Relaxed structures from a DFT study of interstitial F next to interstitial H in GaN (P63mc)

They can include metastable forms and reference structures, such as a clean host or a free molecule. Learned potentials proposed many of the starting structures, and made any amorphous part.

A periodic cell (FGa78HN78), relaxed in HSE06:
158
Lattice="11.1469 -2.7582 5.178 -1.5924 -8.2745 10.356 6.3697 -5.5163 -10.356" pbc="T T T"
N 8.005 -6.405 -8.469
Ga 6.383 -7.263 -7.921
N 6.422 -7.233 -6.01
N 9.559 -7.356 -5.819
N 12.738 -7.354 -5.816
N 4.773 -4.6 -5.81
Ga 9.527 -9.186 -5.165
Ga 4.797 -6.465 -5.171
Ga 7.969 -6.429 -5.204
Ga 11.148 -6.439 -5.174
F 5.081 -8.452 -4.404
H 6.625 -9.342 -3.777
N 15.898 -9.169 -3.285
N 9.572 -9.208 -3.209
N 12.743 -9.189 -3.238
N 7.947 -6.459 -3.24
N 4.784 -6.377 -3.183
N 11.138 -6.444 -3.222
N 3.178 -3.665 -3.226
N 6.373 -3.672 -3.224
N 6.503 -9.273 -2.784
Ga 11.175 -10.116 -2.585
Ga 14.334 -10.11 -2.609
Ga 9.547 -7.365 -2.582
Ga 12.737 -7.356 -2.588
Ga 15.914 -7.354 -2.581
Ga 4.773 -4.567 -2.574
Ga 7.954 -4.611 -2.597
Ga 4.743 -10.121 -2.526
Ga 6.361 -7.326 -2.522
Ga 8.112 -10.198 -2.414
N 14.325 -10.105 -0.669
N 3.195 -1.836 -0.655
N 6.373 -12.85 -0.648
N 4.765 -10.118 -0.582
N 11.158 -10.115 -0.63
N 3.189 -7.358 -0.631
N 9.554 -7.361 -0.627
N 12.738 -7.353 -0.637
N 6.368 -7.345 -0.579
N 4.775 -4.586 -0.622
N 7.959 -4.608 -0.64
N 11.147 -4.599 -0.637
N 8.019 -10.142 -0.503
Ga 4.774 -11.958 0.016
Ga 7.977 -11.985 0.046
Ga 11.157 -11.958 0.003
Ga 14.366 -11.952 0.004
Ga 6.38 -9.203 0.016
Ga 12.756 -9.196 -0.01
Ga 4.768 -6.426 0.015
Ga 7.967 -6.437 0.019
Ga 11.15 -6.436 -0.002
Ga 14.334 -6.44 0
Ga 3.186 -3.668 -0.011
Ga 6.372 -3.677 -0.002
Ga 9.55 -3.685 -0.01
Ga 1.611 -0.902 -0.049
Ga 9.595 -9.188 0.052
N 12.751 -9.195 1.948
N 1.589 -6.443 1.943
N 3.186 -3.671 1.943
N 6.363 -3.68 1.95
N 9.555 -3.672 1.944
N 9.559 -14.715 1.952
N 4.773 -11.959 1.964
N 7.965 -11.963 1.983
N 11.134 -11.958 1.955
N 14.281 -11.986 1.994
N 3.177 -9.192 1.97
N 6.368 -9.197 1.966
N 9.573 -9.187 1.991
N 4.765 -6.431 1.965
N 7.965 -6.436 1.966
N 11.15 -6.432 1.953
Ga 1.615 -4.611 2.536
Ga 6.37 -12.866 2.598
Ga 9.555 -12.879 2.601
Ga 12.713 -12.885 2.608
Ga 4.774 -10.115 2.593
Ga 7.964 -10.115 2.583
Ga 11.167 -10.123 2.588
Ga 14.346 -10.12 2.585
Ga 3.18 -7.356 2.599
Ga 6.361 -7.356 2.582
Ga 12.744 -7.357 2.581
Ga 9.561 -7.347 2.597
Ga 4.774 -4.594 2.592
Ga 7.959 -4.59 2.573
Ga 11.149 -4.59 2.576
Ga 3.187 -1.833 2.58
Ga 6.371 -1.844 2.587
N 14.334 -15.616 4.519
N 6.372 -12.86 4.546
N 1.59 -10.114 4.546
N 4.771 -10.11 4.544
N 7.953 -10.117 4.531
N 11.16 -10.126 4.534
N 6.351 -7.355 4.53
N 9.551 -7.353 4.549
N 12.739 -7.355 4.541
N 1.546 -4.57 4.53
N 4.751 -4.591 4.545
N 7.945 -4.587 4.517
N 11.147 -4.589 4.534
N 9.554 -12.875 4.551
N 12.729 -12.878 4.561
N 3.165 -7.338 4.55
Ga -0.121 -3.609 4.561
Ga 9.555 -9.218 5.131
Ga 7.938 -6.425 5.137
Ga 9.535 -3.662 5.132
Ga 12.738 -14.714 5.181
Ga 4.769 -11.953 5.178
Ga 7.961 -11.951 5.176
Ga 11.144 -11.959 5.187
Ga 14.32 -11.951 5.196
Ga 3.18 -9.188 5.174
Ga 6.366 -9.192 5.171
Ga 12.743 -9.201 5.165
Ga 1.572 -6.417 5.189
Ga 4.767 -6.432 5.18
Ga 11.148 -6.432 5.157
Ga 6.355 -3.674 5.17
N 12.735 -14.71 7.133
N 7.954 -11.97 7.128
N 11.143 -11.959 7.137
N 9.548 -9.251 7.066
N 3.193 -9.201 7.124
N 6.374 -9.191 7.124
N 1.615 -6.441 7.143
N 4.777 -6.437 7.133
N 7.928 -6.421 7.074
N 11.135 -6.429 7.135
Ga 9.481 -7.414 7.61
Ga 9.549 -12.879 7.766
Ga 12.734 -12.875 7.773
Ga 1.593 -10.105 7.752
Ga 4.786 -10.114 7.762
Ga 7.954 -10.131 7.754
Ga 11.143 -10.121 7.757
Ga 3.2 -7.377 7.77
Ga 6.369 -7.354 7.768
Ga 0 -7.333 7.757
N 9.473 -7.461 9.52
N 4.783 -10.116 9.715
N 7.953 -10.131 9.708
N 11.151 -10.117 9.712
N 3.193 -7.365 9.723
N 6.374 -7.353 9.718
Ga 6.373 -9.19 10.348
Ga 9.548 -9.206 10.317
Ga 11.147 -11.953 10.352
Ga 3.195 -9.201 10.354
N 11.146 -11.935 12.306
N 6.362 -9.201 12.303
N 9.559 -9.168 12.28
Ga 7.965 -10.1 12.922

A periodic cell (FGa78HN78), relaxed in DD-r2SCAN (18.4% exact exchange):
158
Lattice="11.0986 -2.7462 5.1569 -1.5855 -8.2385 10.3138 6.342 -5.4924 -10.3138" pbc="T T T"
N 7.971 -6.376 -8.432
Ga 6.356 -7.232 -7.886
N 6.396 -7.2 -5.982
N 9.519 -7.324 -5.793
N 12.684 -7.322 -5.791
N 4.753 -4.58 -5.784
Ga 7.936 -6.4 -5.18
Ga 11.101 -6.41 -5.151
Ga 9.487 -9.145 -5.141
Ga 4.777 -6.438 -5.146
F 5.054 -8.411 -4.387
H 6.609 -9.309 -3.765
N 15.83 -9.129 -3.269
N 9.531 -9.168 -3.194
N 12.688 -9.148 -3.223
N 7.913 -6.431 -3.225
N 11.091 -6.416 -3.207
N 4.764 -6.348 -3.167
N 6.346 -3.656 -3.209
N 3.164 -3.648 -3.21
N 6.476 -9.234 -2.777
Ga 11.128 -10.071 -2.572
Ga 14.272 -10.066 -2.596
Ga 9.506 -7.333 -2.569
Ga 12.682 -7.324 -2.575
Ga 15.846 -7.322 -2.567
Ga 7.92 -4.591 -2.584
Ga 4.752 -4.546 -2.56
Ga 4.723 -10.076 -2.516
Ga 6.333 -7.294 -2.513
Ga 8.079 -10.155 -2.402
N 14.263 -10.061 -0.665
N 3.182 -1.827 -0.65
N 6.346 -12.793 -0.644
N 4.745 -10.074 -0.58
N 11.11 -10.071 -0.625
N 3.175 -7.325 -0.626
N 6.341 -7.314 -0.577
N 9.513 -7.328 -0.622
N 12.683 -7.32 -0.632
N 4.755 -4.565 -0.616
N 7.925 -4.588 -0.635
N 11.099 -4.579 -0.632
N 7.985 -10.097 -0.499
Ga 4.754 -11.905 0.018
Ga 7.943 -11.933 0.049
Ga 11.11 -11.906 0.006
Ga 14.306 -11.9 0.008
Ga 6.353 -9.163 0.018
Ga 12.701 -9.156 -0.007
Ga 4.749 -6.398 0.016
Ga 7.933 -6.409 0.02
Ga 11.102 -6.408 0
Ga 14.273 -6.412 0.003
Ga 3.173 -3.651 -0.008
Ga 6.345 -3.661 0
Ga 9.508 -3.669 -0.007
Ga 1.605 -0.897 -0.047
Ga 9.554 -9.147 0.054
N 9.518 -14.651 1.946
N 11.086 -11.906 1.949
N 12.696 -9.155 1.942
N 1.582 -6.414 1.938
N 11.102 -6.403 1.947
N 3.172 -3.654 1.938
N 6.336 -3.663 1.944
N 9.514 -3.656 1.938
N 4.753 -11.907 1.958
N 7.931 -11.911 1.977
N 14.219 -11.934 1.989
N 3.164 -9.151 1.963
N 6.341 -9.157 1.959
N 9.532 -9.146 1.985
N 4.745 -6.403 1.959
N 7.931 -6.407 1.959
Ga 1.607 -4.59 2.529
Ga 6.343 -12.81 2.59
Ga 9.514 -12.823 2.593
Ga 12.657 -12.829 2.6
Ga 4.754 -10.071 2.585
Ga 7.93 -10.071 2.575
Ga 11.119 -10.078 2.58
Ga 14.284 -10.075 2.578
Ga 3.167 -7.324 2.591
Ga 6.334 -7.324 2.574
Ga 9.52 -7.314 2.589
Ga 12.689 -7.325 2.574
Ga 4.754 -4.574 2.584
Ga 7.925 -4.57 2.565
Ga 11.101 -4.57 2.568
Ga 3.174 -1.824 2.573
Ga 6.344 -1.835 2.579
N 14.272 -15.548 4.503
N 6.345 -12.803 4.529
N 9.513 -12.819 4.535
N 12.675 -12.822 4.545
N 1.584 -10.07 4.53
N 4.751 -10.066 4.528
N 7.919 -10.073 4.514
N 11.112 -10.081 4.518
N 3.152 -7.305 4.534
N 6.324 -7.322 4.514
N 9.51 -7.32 4.532
N 12.685 -7.322 4.525
N 4.73 -4.571 4.529
N 7.911 -4.567 4.5
N 11.099 -4.569 4.517
N 1.539 -4.549 4.515
Ga -0.122 -3.592 4.552
Ga 9.514 -9.178 5.112
Ga 12.688 -9.16 5.147
Ga 7.904 -6.396 5.119
Ga 11.1 -6.403 5.139
Ga 9.494 -3.646 5.114
Ga 12.684 -14.65 5.163
Ga 4.749 -11.901 5.159
Ga 7.927 -11.899 5.158
Ga 11.096 -11.906 5.169
Ga 14.258 -11.899 5.177
Ga 6.339 -9.152 5.153
Ga 3.167 -9.148 5.155
Ga 1.566 -6.389 5.17
Ga 4.747 -6.404 5.162
Ga 6.327 -3.658 5.152
N 9.508 -9.211 7.04
N 7.895 -6.393 7.048
N 12.68 -14.646 7.106
N 7.92 -11.918 7.101
N 11.095 -11.907 7.11
N 3.18 -9.161 7.097
N 6.347 -9.151 7.097
N 1.609 -6.413 7.116
N 4.757 -6.409 7.106
N 11.087 -6.401 7.108
Ga 9.441 -7.381 7.582
Ga 9.508 -12.823 7.737
Ga 12.68 -12.819 7.744
Ga 1.587 -10.061 7.723
Ga 4.766 -10.07 7.733
Ga 7.92 -10.087 7.725
Ga 11.095 -10.077 7.728
Ga 0.001 -7.3 7.728
Ga 3.187 -7.345 7.741
Ga 6.342 -7.321 7.739
N 9.433 -7.429 9.485
N 4.764 -10.072 9.678
N 7.919 -10.088 9.67
N 11.103 -10.073 9.675
N 3.18 -7.333 9.686
N 6.348 -7.321 9.681
Ga 11.099 -11.901 10.312
Ga 3.182 -9.161 10.315
Ga 9.507 -9.167 10.277
Ga 6.346 -9.149 10.309
N 9.518 -9.128 12.232
N 11.098 -11.883 12.258
N 6.335 -9.161 12.255
Ga 7.931 -10.056 12.872

A periodic cell (FGa78HN78), relaxed in r2SCAN:
158
Lattice="11.1433 -2.7573 5.1844 -1.5919 -8.2718 10.3687 6.3676 -5.5145 -10.3687" pbc="T T T"
N 8.003 -6.402 -8.478
Ga 6.382 -7.263 -7.926
N 6.421 -7.23 -6.014
N 9.558 -7.353 -5.825
N 12.735 -7.351 -5.822
N 4.772 -4.598 -5.816
Ga 9.526 -9.182 -5.168
Ga 4.795 -6.462 -5.173
Ga 7.968 -6.426 -5.207
Ga 11.146 -6.436 -5.177
F 5.069 -8.443 -4.406
H 6.633 -9.345 -3.788
N 15.894 -9.166 -3.287
N 9.571 -9.205 -3.212
N 12.74 -9.185 -3.241
N 7.946 -6.457 -3.243
N 4.782 -6.371 -3.184
N 11.135 -6.441 -3.225
N 3.177 -3.663 -3.229
N 6.372 -3.67 -3.227
N 6.504 -9.272 -2.792
Ga 11.173 -10.112 -2.584
Ga 14.33 -10.106 -2.608
Ga 9.545 -7.362 -2.582
Ga 12.734 -7.353 -2.588
Ga 15.91 -7.351 -2.58
Ga 4.771 -4.563 -2.572
Ga 7.952 -4.609 -2.597
Ga 4.742 -10.117 -2.529
Ga 6.358 -7.323 -2.526
Ga 8.113 -10.196 -2.414
N 14.319 -10.101 -0.669
N 3.195 -1.835 -0.655
N 6.372 -12.845 -0.648
N 4.765 -10.114 -0.584
N 11.155 -10.112 -0.63
N 3.188 -7.355 -0.631
N 9.551 -7.358 -0.627
N 6.366 -7.343 -0.582
N 12.734 -7.349 -0.636
N 4.774 -4.583 -0.62
N 7.957 -4.607 -0.64
N 11.143 -4.597 -0.637
N 8.016 -10.138 -0.503
Ga 4.773 -11.953 0.018
Ga 7.975 -11.981 0.05
Ga 11.154 -11.954 0.007
Ga 14.362 -11.947 0.009
Ga 6.378 -9.2 0.019
Ga 12.751 -9.192 -0.007
Ga 4.768 -6.424 0.017
Ga 7.964 -6.435 0.021
Ga 11.146 -6.433 0.001
Ga 14.33 -6.438 0.003
Ga 3.185 -3.666 -0.007
Ga 6.37 -3.675 0.002
Ga 9.547 -3.684 -0.006
Ga 1.611 -0.901 -0.046
Ga 9.592 -9.184 0.055
N 1.589 -6.44 1.947
N 3.185 -3.669 1.947
N 9.552 -3.671 1.948
N 9.556 -14.71 1.955
N 4.772 -11.954 1.967
N 7.962 -11.959 1.986
N 11.13 -11.954 1.959
N 14.274 -11.982 1.999
N 3.177 -9.189 1.973
N 6.366 -9.193 1.969
N 9.57 -9.184 1.994
N 12.747 -9.192 1.951
N 4.764 -6.429 1.968
N 7.962 -6.433 1.968
N 11.147 -6.429 1.956
N 6.362 -3.679 1.953
Ga 1.613 -4.608 2.543
Ga 6.368 -12.862 2.604
Ga 9.552 -12.875 2.608
Ga 12.707 -12.881 2.616
Ga 4.773 -10.111 2.599
Ga 7.962 -10.111 2.59
Ga 11.164 -10.119 2.594
Ga 14.341 -10.116 2.593
Ga 3.18 -7.353 2.605
Ga 6.36 -7.353 2.589
Ga 12.74 -7.354 2.587
Ga 9.558 -7.344 2.603
Ga 4.773 -4.593 2.599
Ga 7.957 -4.589 2.58
Ga 11.146 -4.588 2.582
Ga 3.187 -1.832 2.587
Ga 6.369 -1.843 2.594
N 14.33 -15.61 4.526
N 7.951 -10.113 4.537
N 11.157 -10.122 4.54
N 6.35 -7.352 4.537
N 12.736 -7.352 4.547
N 1.549 -4.57 4.537
N 7.944 -4.586 4.523
N 11.144 -4.587 4.539
N 6.37 -12.855 4.552
N 9.551 -12.871 4.558
N 12.725 -12.874 4.569
N 1.591 -10.111 4.553
N 4.771 -10.106 4.551
N 9.548 -7.35 4.554
N 3.166 -7.335 4.557
N 4.75 -4.589 4.552
Ga -0.12 -3.608 4.583
Ga 9.553 -9.215 5.141
Ga 7.936 -6.422 5.148
Ga 9.533 -3.661 5.142
Ga 12.735 -14.709 5.191
Ga 11.141 -11.954 5.197
Ga 4.768 -11.949 5.188
Ga 7.959 -11.947 5.186
Ga 14.316 -11.947 5.205
Ga 3.18 -9.185 5.183
Ga 6.365 -9.189 5.181
Ga 12.739 -9.197 5.175
Ga 1.573 -6.416 5.199
Ga 4.766 -6.43 5.19
Ga 11.145 -6.429 5.166
Ga 6.353 -3.673 5.18
N 12.731 -14.705 7.143
N 7.952 -11.965 7.138
N 11.14 -11.955 7.147
N 3.193 -9.198 7.134
N 6.373 -9.188 7.134
N 9.546 -9.248 7.077
N 4.777 -6.435 7.143
N 7.927 -6.419 7.085
N 11.132 -6.427 7.141
N 1.615 -6.44 7.153
Ga 9.481 -7.41 7.624
Ga 9.547 -12.874 7.779
Ga 12.731 -12.87 7.786
Ga 1.593 -10.101 7.765
Ga 4.786 -10.11 7.776
Ga 7.952 -10.128 7.767
Ga 11.14 -10.117 7.77
Ga 3.2 -7.375 7.783
Ga 6.368 -7.351 7.781
Ga 0.001 -7.33 7.77
N 9.471 -7.458 9.535
N 4.783 -10.113 9.728
N 7.951 -10.128 9.721
N 11.149 -10.114 9.726
N 3.192 -7.363 9.736
N 6.373 -7.351 9.731
Ga 9.546 -9.204 10.333
Ga 11.144 -11.949 10.368
Ga 3.195 -9.198 10.371
Ga 6.371 -9.186 10.365
N 11.143 -11.931 12.322
N 6.36 -9.198 12.319
N 9.557 -9.165 12.296
Ga 7.962 -10.097 12.942
